Relaxed structures from a DFT study of these cases:
- (1-ethyl-1,4-cyclohexadiene)(ethylbenzene)ruthenium adsorbed on a full inhibitor layer of acetic acid (bound by AcOH → C2H3O2* + ½ H2; 5.6 per nm²) on bare TiN(100)
- the reaction Ru(PhEt)(Et-chd) → Ru(PhEt)* + Et-chd* (Ru(PhEt)(Et-chd) = (1-ethyl-1,4-cyclohexadiene)(ethylbenzene)ruthenium) at a full inhibitor layer of acetic acid (bound by AcOH → C2H3O2* + ½ H2; 5.6 per nm²) on bare TiN(100)
- the reaction [C2H3O2]* + Ru(PhEt)(Et-chd) → [C2H3O2]Ru(PhEt)* + Et-chd (Ru(PhEt)(Et-chd) = (1-ethyl-1,4-cyclohexadiene)(ethylbenzene)ruthenium) at a full inhibitor layer of acetic acid (bound by AcOH → C2H3O2* + ½ H2; 5.6 per nm²) on bare TiN(100)
- (1-ethyl-1,4-cyclohexadiene)(ethylbenzene)ruthenium adsorbed on a full inhibitor layer of acetic acid (bound by AcOH → C2H3O2* + ½ H2; 5.6 per nm²), less one molecule per cell, on bare TiN(100)
- the reaction Ru(PhEt)(Et-chd) → Ru(PhEt)* + Et-chd* (Ru(PhEt)(Et-chd) = (1-ethyl-1,4-cyclohexadiene)(ethylbenzene)ruthenium) at a full inhibitor layer of acetic acid (bound by AcOH → C2H3O2* + ½ H2; 5.6 per nm²), less one molecule per cell, on bare TiN(100)

They can include metastable forms and reference structures, such as a clean host or a free molecule. Learned potentials proposed many of the starting structures, and made any amorphous part.

A slab (C34H49N80O18RuTi80), relaxed in r2SCAN+rVV10 with the first 80 atoms held:
262
Lattice="13.3585 0 0 0 13.3585 0 0 0 30" pbc="T T F"
N 0 0 6
N 6.679 0 6
Ti 4.676 0.668 6
Ti 11.355 0.668 6
N 2.672 1.336 6
N 9.351 1.336 6
Ti 0.668 2.004 6
Ti 7.347 2.004 6
N 5.343 2.672 6
N 12.023 2.672 6
Ti 3.34 3.34 6
Ti 10.019 3.34 6
N 1.336 4.008 6
N 8.015 4.008 6
Ti 6.011 4.676 6
Ti 12.691 4.676 6
N 4.008 5.343 6
N 10.687 5.343 6
Ti 2.004 6.011 6
Ti 8.683 6.011 6
N 0 6.679 6
N 6.679 6.679 6
Ti 4.676 7.347 6
Ti 11.355 7.347 6
N 2.672 8.015 6
N 9.351 8.015 6
Ti 0.668 8.683 6
Ti 7.347 8.683 6
N 5.343 9.351 6
N 12.023 9.351 6
Ti 3.34 10.019 6
Ti 10.019 10.019 6
N 1.336 10.687 6
N 8.015 10.687 6
Ti 6.011 11.355 6
Ti 12.691 11.355 6
N 4.008 12.023 6
N 10.687 12.023 6
Ti 2.004 12.691 6
Ti 8.683 12.691 6
Ti 0 0 8.112
Ti 6.679 0 8.112
N 4.676 0.668 8.112
N 11.355 0.668 8.112
Ti 2.672 1.336 8.112
Ti 9.351 1.336 8.112
N 0.668 2.004 8.112
N 7.347 2.004 8.112
Ti 5.343 2.672 8.112
Ti 12.023 2.672 8.112
N 3.34 3.34 8.112
N 10.019 3.34 8.112
Ti 1.336 4.008 8.112
Ti 8.015 4.008 8.112
N 6.011 4.676 8.112
N 12.691 4.676 8.112
Ti 4.008 5.343 8.112
Ti 10.687 5.343 8.112
N 2.004 6.011 8.112
N 8.683 6.011 8.112
Ti 0 6.679 8.112
Ti 6.679 6.679 8.112
N 4.676 7.347 8.112
N 11.355 7.347 8.112
Ti 2.672 8.015 8.112
Ti 9.351 8.015 8.112
N 0.668 8.683 8.112
N 7.347 8.683 8.112
Ti 5.343 9.351 8.112
Ti 12.023 9.351 8.112
N 3.34 10.019 8.112
N 10.019 10.019 8.112
Ti 1.336 10.687 8.112
Ti 8.015 10.687 8.112
N 6.011 11.355 8.112
N 12.691 11.355 8.112
Ti 4.008 12.023 8.112
Ti 10.687 12.023 8.112
N 2.004 12.691 8.112
N 8.683 12.691 8.112
Ti 11.359 0.646 10.24
Ti 4.67 0.671 10.22
N 9.354 1.331 10.244
Ti 0.677 2.003 10.224
Ti 7.346 1.997 10.219
N 5.345 2.673 10.245
N 12.021 2.671 10.247
Ti 3.342 3.349 10.219
Ti 10.01 3.353 10.242
Ti 6.021 4.677 10.211
Ti 12.696 4.692 10.247
Ti 1.999 6.014 10.226
Ti 8.686 6.001 10.227
Ti 11.359 7.336 10.232
Ti 4.666 7.359 10.221
Ti 0.666 8.686 10.231
Ti 7.348 8.675 10.222
Ti 3.339 10.028 10.233
Ti 10.018 10.013 10.222
Ti 6.009 11.353 10.214
Ti 12.694 11.358 10.219
Ti 2.003 12.701 10.225
Ti 8.678 12.674 10.23
N 0.002 0.003 10.257
N 2.674 1.344 10.256
N 1.334 4.01 10.259
N 8.016 4.001 10.255
N 10.689 5.341 10.267
N 4.009 5.35 10.25
N 0.002 6.684 10.267
N 6.677 6.679 10.251
N 2.668 8.022 10.257
N 9.353 8.006 10.256
N 12.021 9.349 10.257
N 5.342 9.353 10.255
N 1.338 10.692 10.256
N 8.013 10.678 10.251
N 4.006 12.027 10.254
N 10.685 12.014 10.252
N 6.678 13.356 10.25
Ti 12.014 2.669 12.238
N 6.011 4.678 12.239
N 6.009 11.355 12.244
N 4.669 0.704 12.28
Ti 9.349 1.308 12.258
N 0.645 1.997 12.308
N 7.358 1.971 12.289
Ti 5.36 2.677 12.345
N 3.374 3.363 12.275
N 2.018 5.997 12.289
N 8.655 5.988 12.3
N 4.66 7.381 12.283
N 11.38 7.358 12.299
N 7.356 8.647 12.286
N 0.657 8.72 12.297
N 9.991 9.992 12.285
N 12.69 11.358 12.252
N 2.032 12.719 12.292
N 8.675 12.67 12.339
Ti 13.353 0.004 12.373
N 11.354 0.663 12.381
Ti 2.673 1.36 12.37
N 10.018 3.326 12.385
Ti 1.339 4.007 12.372
Ti 8.016 3.993 12.368
N 12.694 4.669 12.393
Ti 10.684 5.342 12.393
Ti 4.015 5.352 12.351
Ti 0.013 6.68 12.391
Ti 6.672 6.668 12.356
Ti 2.667 8.037 12.366
Ti 9.343 7.994 12.367
Ti 5.344 9.36 12.365
Ti 12.021 9.354 12.364
N 3.342 10.034 12.361
Ti 1.338 10.71 12.366
Ti 8.015 10.673 12.359
Ti 4.008 12.039 12.364
Ti 10.693 12.003 12.357
Ti 6.668 13.347 12.355
H 9.359 0.201 14.412
O 2.652 1.748 14.407
O 5.649 2.848 14.379
O 1.65 3.757 14.369
O 7.659 3.851 14.387
O 4.309 5.578 14.372
O 10.521 5.696 14.423
O 6.319 6.582 14.385
O 0.332 6.912 14.415
O 9.481 7.69 14.385
O 2.347 7.911 14.379
O 5.697 9.508 14.39
O 11.824 9.643 14.394
O 7.725 10.481 14.374
O 1.209 11.048 14.39
O 10.806 11.644 14.378
O 4.286 12.268 14.384
O 0.21 13.062 14.399
O 6.313 13.236 14.373
H 8.528 1.714 14.908
C 2.354 2.864 14.927
C 5.244 6.215 14.941
C 6.645 3.359 14.965
C 10.022 6.713 14.984
C 1.31 7.493 14.969
C 6.734 9.954 14.958
C 11.231 10.607 14.959
C 0.782 12.085 14.969
C 5.259 12.843 14.951
C 9.128 0.869 15.246
H 10.898 2.082 15.303
H 12.601 3.854 15.511
H 8.494 0.261 15.897
C 10.399 1.337 15.937
H 11.093 0.495 16.031
H 3.908 3.653 16.024
H 0.054 1.565 16.127
C 2.941 3.206 16.26
C 5.031 6.604 16.375
H 4.498 7.559 16.351
C 10.979 10.5 16.435
C 5.137 13.114 16.422
H 4.603 0.704 16.519
C 6.661 3.359 16.465
C 12.945 3.648 16.518
H 9.656 3.914 16.541
C 10.096 6.806 16.48
C 1.243 7.702 16.455
C 6.822 9.833 16.453
C 0.983 12.192 16.454
H 10.048 9.939 16.558
H 1.786 12.915 16.62
H 10.85 7.559 16.724
H 0.227 7.977 16.737
H 7.388 8.924 16.672
H 7.365 2.59 16.79
H 2.33 3.938 16.782
H 7.044 4.309 16.835
H 1.95 8.47 16.761
H 3.094 2.32 16.872
C 0.053 2.358 16.868
H 5.682 3.141 16.88
H 4.406 5.876 16.889
H 10.379 5.859 16.931
H 5.979 6.746 16.89
H 9.143 7.157 16.878
H 5.834 9.744 16.898
H 11.78 9.952 16.93
H 7.367 10.679 16.87
H 1.27 11.233 16.878
H 10.846 11.486 16.877
H 4.551 12.338 16.91
H 0.082 12.578 16.931
H 6.117 13.221 16.884
H 1.489 6.761 16.955
H 12.658 5.699 17.131
C 10.123 1.935 17.287
C 9.748 3.298 17.431
C 12.969 4.718 17.458
C 0.417 2.102 18.201
Ru 11.727 3.002 18.216
H 10.281 0.061 18.334
C 9.81 1.038 18.472
H 0.729 1.111 18.508
H 8.732 0.863 18.653
C 9.122 3.719 18.747
H 12.478 7.234 18.74
C 0.013 4.487 18.79
H 9.06 4.809 18.805
H 8.106 3.325 18.932
C 0.356 3.156 19.162
C 10.524 1.823 19.553
H 11.331 6.188 19.578
C 12.319 6.649 19.646
C 10.18 3.194 19.693
C 0.032 5.58 19.824
H 1.024 6.05 19.819
H 0.599 2.948 20.198
H 11.034 1.299 20.355
H 12.325 7.342 20.488
H 10.406 3.726 20.612
H 13.284 5.116 20.808

A slab (C34H49N80O18RuTi80), relaxed in r2SCAN+rVV10 with the first 80 atoms held:
262
Lattice="13.3585 0 0 0 13.3585 0 0 0 30" pbc="T T F"
N 0 0 6
N 6.679 0 6
Ti 4.676 0.668 6
Ti 11.355 0.668 6
N 2.672 1.336 6
N 9.351 1.336 6
Ti 0.668 2.004 6
Ti 7.347 2.004 6
N 5.343 2.672 6
N 12.023 2.672 6
Ti 3.34 3.34 6
Ti 10.019 3.34 6
N 1.336 4.008 6
N 8.015 4.008 6
Ti 6.011 4.676 6
Ti 12.691 4.676 6
N 4.008 5.343 6
N 10.687 5.343 6
Ti 2.004 6.011 6
Ti 8.683 6.011 6
N 0 6.679 6
N 6.679 6.679 6
Ti 4.676 7.347 6
Ti 11.355 7.347 6
N 2.672 8.015 6
N 9.351 8.015 6
Ti 0.668 8.683 6
Ti 7.347 8.683 6
N 5.343 9.351 6
N 12.023 9.351 6
Ti 3.34 10.019 6
Ti 10.019 10.019 6
N 1.336 10.687 6
N 8.015 10.687 6
Ti 6.011 11.355 6
Ti 12.691 11.355 6
N 4.008 12.023 6
N 10.687 12.023 6
Ti 2.004 12.691 6
Ti 8.683 12.691 6
Ti 0 0 8.112
Ti 6.679 0 8.112
N 4.676 0.668 8.112
N 11.355 0.668 8.112
Ti 2.672 1.336 8.112
Ti 9.351 1.336 8.112
N 0.668 2.004 8.112
N 7.347 2.004 8.112
Ti 5.343 2.672 8.112
Ti 12.023 2.672 8.112
N 3.34 3.34 8.112
N 10.019 3.34 8.112
Ti 1.336 4.008 8.112
Ti 8.015 4.008 8.112
N 6.011 4.676 8.112
N 12.691 4.676 8.112
Ti 4.008 5.343 8.112
Ti 10.687 5.343 8.112
N 2.004 6.011 8.112
N 8.683 6.011 8.112
Ti 0 6.679 8.112
Ti 6.679 6.679 8.112
N 4.676 7.347 8.112
N 11.355 7.347 8.112
Ti 2.672 8.015 8.112
Ti 9.351 8.015 8.112
N 0.668 8.683 8.112
N 7.347 8.683 8.112
Ti 5.343 9.351 8.112
Ti 12.023 9.351 8.112
N 3.34 10.019 8.112
N 10.019 10.019 8.112
Ti 1.336 10.687 8.112
Ti 8.015 10.687 8.112
N 6.011 11.355 8.112
N 12.691 11.355 8.112
Ti 4.008 12.023 8.112
Ti 10.687 12.023 8.112
N 2.004 12.691 8.112
N 8.683 12.691 8.112
Ti 4.673 0.668 10.219
Ti 0.666 1.991 10.228
Ti 7.331 2.001 10.202
N 5.341 2.673 10.243
Ti 3.34 3.344 10.223
Ti 10.018 3.355 10.221
N 8.011 4.008 10.24
Ti 6.007 4.683 10.202
Ti 12.701 4.694 10.226
N 4.006 5.349 10.245
Ti 2.004 6.011 10.22
Ti 8.679 6.011 10.218
N 6.674 6.684 10.248
Ti 11.358 7.34 10.218
Ti 4.666 7.36 10.219
Ti 0.668 8.682 10.221
Ti 7.345 8.68 10.221
N 12.025 9.354 10.247
Ti 3.346 10.024 10.229
Ti 10.019 10.017 10.225
N 1.335 10.69 10.248
Ti 6.013 11.356 10.214
Ti 12.683 11.377 10.237
Ti 1.999 12.701 10.229
Ti 8.69 12.671 10.23
N 6.681 13.355 10.249
N 0.004 -0.001 10.288
Ti 11.374 0.635 10.315
N 2.672 1.342 10.256
N 9.356 1.331 10.261
N 12.021 2.67 10.27
N 1.336 4.004 10.263
N 10.687 5.347 10.251
N 0.004 6.681 10.258
N 2.669 8.019 10.255
N 9.352 8.013 10.255
N 5.343 9.354 10.253
N 8.014 10.682 10.254
N 4.005 12.026 10.256
N 10.685 12.015 10.291
N 6.002 4.683 12.228
N 6.01 11.356 12.249
N 4.673 0.7 12.285
N 11.356 0.658 12.294
Ti 9.296 1.335 12.293
N 0.661 1.995 12.301
N 7.362 1.98 12.299
Ti 5.356 2.678 12.336
Ti 12.041 2.719 12.317
N 3.371 3.363 12.286
N 9.99 3.379 12.297
Ti 7.998 4.018 12.326
Ti 4.016 5.345 12.344
N 2.02 5.991 12.285
N 8.648 6 12.288
Ti 6.663 6.677 12.348
N 4.658 7.379 12.285
N 11.377 7.35 12.282
N 7.354 8.65 12.285
N 0.664 8.705 12.275
Ti 12.034 9.326 12.336
N 3.351 10.024 12.347
N 9.996 9.981 12.284
Ti 1.355 10.682 12.338
N 12.687 11.371 12.301
N 2.044 12.705 12.291
Ti 6.664 13.347 12.349
Ti 2.682 1.357 12.359
Ti 1.354 4.011 12.38
N 12.692 4.67 12.391
Ti 10.678 5.361 12.36
Ti 0.013 6.671 12.374
Ti 2.666 8.021 12.371
Ti 9.344 7.996 12.361
Ti 5.339 9.363 12.362
Ti 8.008 10.672 12.358
Ti 4.02 12.041 12.364
N 8.673 12.674 12.358
Ti 10.693 11.989 12.536
Ti 0.007 13.351 12.561
Ru 11.137 1.014 14.19
O 2.667 1.734 14.399
O 5.653 2.843 14.391
O 1.622 3.726 14.407
O 7.621 3.921 14.36
O 4.294 5.567 14.368
O 10.429 5.642 14.394
O 6.294 6.591 14.396
O 0.306 6.888 14.381
O 9.426 7.654 14.397
O 2.311 7.901 14.384
O 11.965 9.414 14.356
O 5.69 9.497 14.394
O 7.715 10.477 14.38
O 1.343 10.821 14.361
O 4.319 12.269 14.398
O 6.346 13.242 14.387
O 10.729 11.273 14.507
O 0.559 12.91 14.534
C 2.342 2.831 14.94
C 5.203 6.243 14.932
C 1.235 7.534 14.943
C 6.642 3.386 14.955
H 9.592 3.484 14.979
C 9.785 6.576 14.952
C 6.734 9.929 14.96
C 11.252 10.241 14.995
C 1.143 11.893 14.997
C 5.3 12.828 14.965
H 8.272 1.338 15.156
C 10.043 2.598 15.39
C 9.306 1.392 15.481
H 11.937 3.574 15.723
C 11.385 2.643 15.812
H 9.411 12.644 15.942
C 9.938 0.229 15.964
H 3.958 3.385 16.125
H 4.428 7.679 16.225
H 0.708 0.962 16.277
C 12.019 1.497 16.337
C 2.914 3.116 16.298
H 8.286 6.093 16.323
C 4.925 6.71 16.332
H 0.895 9.035 16.35
C 11.293 0.281 16.362
C 9.347 6.358 16.371
C 1.036 7.951 16.368
C 1.636 11.934 16.419
C 5.207 13.043 16.449
C 6.661 3.416 16.462
C 6.846 9.762 16.45
C 11.063 9.962 16.462
H 4.604 0.584 16.603
H 7.444 8.863 16.627
H 10.991 8.886 16.611
H 2.254 11.061 16.62
H 2.218 12.843 16.569
H 0.388 2.626 16.723
H 11.788 12.731 16.681
H 7.68 3.518 16.83
H 2.404 3.948 16.776
H 6.083 4.28 16.803
H 9.901 5.544 16.832
H 4.242 6.03 16.839
H 0.16 7.478 16.805
C 0.052 1.6 16.871
H 2.89 2.226 16.928
H 6.194 2.52 16.866
H 5.844 6.852 16.899
H 5.868 9.633 16.908
H 10.183 10.47 16.851
H 7.375 10.609 16.887
H 4.699 12.209 16.929
H 6.194 13.202 16.881
H 9.439 7.271 16.958
H 1.924 7.74 16.963
H 11.947 10.306 17.008
H 0.794 11.959 17.114
H 0.559 5.187 17.268
H 11.592 4.776 18.283
C 0.14 1.236 18.353
C 0.418 5.069 18.356
H 13.165 0.213 18.534
H 0.608 4.002 18.536
H 1.168 1.318 18.714
C 12.367 5.397 18.728
H 10.302 8.435 18.817
H 2.473 5.656 18.927
H 12.872 1.895 18.959
C 1.424 5.885 19.098
H 9.939 5.95 19.363
C 12.014 6.368 19.572
C 10.12 8.055 19.824
C 1.093 6.859 19.94
H 12.878 8.297 19.906
C 10.581 6.603 19.96
H 9.052 8.142 20.029
C 13.038 7.256 20.223
H 1.872 7.42 20.446
H 10.641 8.711 20.522
H 10.448 6.297 21.006
H 12.862 7.279 21.309

A slab (C26H37N80O18RuTi80), relaxed in r2SCAN+rVV10 with the first 80 atoms held:
242
Lattice="13.3585 0 0 0 13.3585 0 0 0 30" pbc="T T F"
N 0 0 6
N 6.679 0 6
Ti 4.676 0.668 6
Ti 11.355 0.668 6
N 2.672 1.336 6
N 9.351 1.336 6
Ti 0.668 2.004 6
Ti 7.347 2.004 6
N 5.343 2.672 6
N 12.023 2.672 6
Ti 3.34 3.34 6
Ti 10.019 3.34 6
N 1.336 4.008 6
N 8.015 4.008 6
Ti 6.011 4.676 6
Ti 12.691 4.676 6
N 4.008 5.343 6
N 10.687 5.343 6
Ti 2.004 6.011 6
Ti 8.683 6.011 6
N 0 6.679 6
N 6.679 6.679 6
Ti 4.676 7.347 6
Ti 11.355 7.347 6
N 2.672 8.015 6
N 9.351 8.015 6
Ti 0.668 8.683 6
Ti 7.347 8.683 6
N 5.343 9.351 6
N 12.023 9.351 6
Ti 3.34 10.019 6
Ti 10.019 10.019 6
N 1.336 10.687 6
N 8.015 10.687 6
Ti 6.011 11.355 6
Ti 12.691 11.355 6
N 4.008 12.023 6
N 10.687 12.023 6
Ti 2.004 12.691 6
Ti 8.683 12.691 6
Ti 0 0 8.112
Ti 6.679 0 8.112
N 4.676 0.668 8.112
N 11.355 0.668 8.112
Ti 2.672 1.336 8.112
Ti 9.351 1.336 8.112
N 0.668 2.004 8.112
N 7.347 2.004 8.112
Ti 5.343 2.672 8.112
Ti 12.023 2.672 8.112
N 3.34 3.34 8.112
N 10.019 3.34 8.112
Ti 1.336 4.008 8.112
Ti 8.015 4.008 8.112
N 6.011 4.676 8.112
N 12.691 4.676 8.112
Ti 4.008 5.343 8.112
Ti 10.687 5.343 8.112
N 2.004 6.011 8.112
N 8.683 6.011 8.112
Ti 0 6.679 8.112
Ti 6.679 6.679 8.112
N 4.676 7.347 8.112
N 11.355 7.347 8.112
Ti 2.672 8.015 8.112
Ti 9.351 8.015 8.112
N 0.668 8.683 8.112
N 7.347 8.683 8.112
Ti 5.343 9.351 8.112
Ti 12.023 9.351 8.112
N 3.34 10.019 8.112
N 10.019 10.019 8.112
Ti 1.336 10.687 8.112
Ti 8.015 10.687 8.112
N 6.011 11.355 8.112
N 12.691 11.355 8.112
Ti 4.008 12.023 8.112
Ti 10.687 12.023 8.112
N 2.004 12.691 8.112
N 8.683 12.691 8.112
Ti 4.674 0.668 10.22
Ti 0.667 1.992 10.228
Ti 7.331 2.002 10.201
N 5.342 2.673 10.244
Ti 3.344 3.345 10.219
Ti 10.016 3.354 10.222
N 8.011 4.006 10.244
Ti 6.009 4.682 10.204
Ti 12.7 4.695 10.225
N 4.008 5.349 10.247
Ti 2.005 6.012 10.221
Ti 8.678 6.008 10.215
N 6.673 6.683 10.246
Ti 11.359 7.34 10.219
Ti 4.665 7.359 10.219
N 9.351 8.012 10.25
Ti 0.668 8.685 10.223
Ti 7.344 8.68 10.22
N 12.025 9.354 10.248
Ti 3.343 10.024 10.233
Ti 10.02 10.018 10.221
Ti 6.011 11.355 10.212
Ti 12.685 11.375 10.24
Ti 2 12.698 10.229
Ti 8.689 12.672 10.23
N 6.681 13.354 10.248
N 0.004 0 10.287
Ti 11.372 0.635 10.314
N 2.673 1.342 10.254
N 9.355 1.331 10.26
N 12.021 2.67 10.271
N 1.337 4.004 10.259
N 10.686 5.346 10.251
N 0.005 6.682 10.258
N 2.668 8.02 10.255
N 5.342 9.354 10.252
N 1.335 10.691 10.254
N 8.013 10.682 10.253
N 4.005 12.025 10.257
N 10.685 12.014 10.291
N 6.006 4.681 12.234
N 6.009 11.356 12.247
N 4.673 0.7 12.286
N 11.353 0.659 12.29
Ti 9.298 1.338 12.294
N 0.662 1.998 12.302
N 7.361 1.978 12.296
Ti 5.356 2.68 12.338
Ti 12.039 2.723 12.32
N 3.376 3.361 12.28
N 9.992 3.376 12.305
Ti 8.001 4.012 12.338
Ti 4.018 5.349 12.348
N 2.022 5.991 12.286
N 8.645 6 12.282
Ti 6.667 6.674 12.348
N 11.375 7.35 12.285
N 4.659 7.378 12.283
Ti 9.339 8 12.347
N 0.663 8.705 12.284
N 7.352 8.651 12.284
Ti 12.037 9.323 12.339
N 9.992 9.979 12.273
N 12.686 11.37 12.306
N 2.045 12.706 12.286
Ti 6.665 13.348 12.349
Ti 2.688 1.356 12.353
Ti 1.363 4.009 12.367
N 12.691 4.67 12.387
Ti 10.67 5.364 12.356
Ti 0.012 6.67 12.372
Ti 2.661 8.025 12.368
Ti 5.339 9.359 12.36
N 3.348 10.024 12.356
Ti 1.353 10.686 12.356
Ti 8.003 10.671 12.356
Ti 4.02 12.038 12.367
N 8.671 12.673 12.355
Ti 0.006 0 12.546
Ti 10.689 11.983 12.53
Ru 11.139 0.991 14.192
O 2.665 1.715 14.4
O 5.648 2.854 14.393
O 1.656 3.724 14.382
O 7.649 3.879 14.38
O 4.302 5.573 14.379
O 10.396 5.67 14.377
O 6.309 6.586 14.387
O 0.326 6.834 14.383
O 9.395 7.681 14.394
O 2.325 7.865 14.391
O 11.945 9.383 14.364
O 5.68 9.506 14.392
O 7.702 10.49 14.378
O 1.343 10.868 14.385
O 4.319 12.282 14.4
O 6.348 13.253 14.386
O 10.698 11.235 14.482
O 0.554 12.96 14.51
C 5.223 6.239 14.934
C 2.286 2.785 14.951
C 6.641 3.382 14.964
C 9.792 6.621 14.953
C 1.307 7.382 14.962
C 6.708 9.969 14.96
C 11.211 10.205 14.985
C 1.121 11.948 15.001
C 5.29 12.864 14.961
H 8.322 1.426 15.195
H 9.752 3.493 15.209
C 9.355 1.384 15.523
C 10.16 2.55 15.546
H 11.894 4.548 15.536
H 13.332 3.592 15.792
H 9.308 12.604 15.816
C 9.902 0.145 15.907
C 11.513 2.494 15.963
C 12.314 3.747 16.144
C 11.27 0.072 16.26
C 12.061 1.237 16.297
C 4.976 6.698 16.343
H 4.433 7.643 16.255
C 2.647 2.992 16.395
H 3.655 3.417 16.4
C 9.526 6.441 16.422
C 10.975 9.922 16.444
C 1.552 12.035 16.439
C 5.167 13.15 16.431
H 4.571 0.704 16.52
H 13.117 1.163 16.528
C 6.643 3.446 16.469
C 1.262 7.432 16.464
C 6.779 9.887 16.46
H 11.72 12.472 16.464
H 9.001 5.494 16.562
H 10.652 8.888 16.551
H 2.102 12.966 16.579
H 7.404 9.027 16.712
H 2.177 11.185 16.701
H 6.485 4.483 16.773
H 1.644 6.481 16.845
H 8.931 7.259 16.82
H 0.233 7.546 16.8
H 1.888 8.238 16.84
H 2.666 2.047 16.938
H 5.859 2.822 16.892
H 7.617 3.141 16.853
H 1.972 3.7 16.873
H 4.347 5.991 16.881
H 5.911 6.882 16.87
H 5.792 9.747 16.894
H 10.23 10.593 16.867
H 7.261 10.777 16.862
H 4.635 12.348 16.939
H 6.143 13.323 16.879
H 10.476 6.371 16.957
H 11.919 10.026 16.987
H 0.675 12.063 17.09
C 12.331 4.157 17.62
H 12.888 5.087 17.753
H 11.318 4.309 18
H 12.801 3.388 18.239
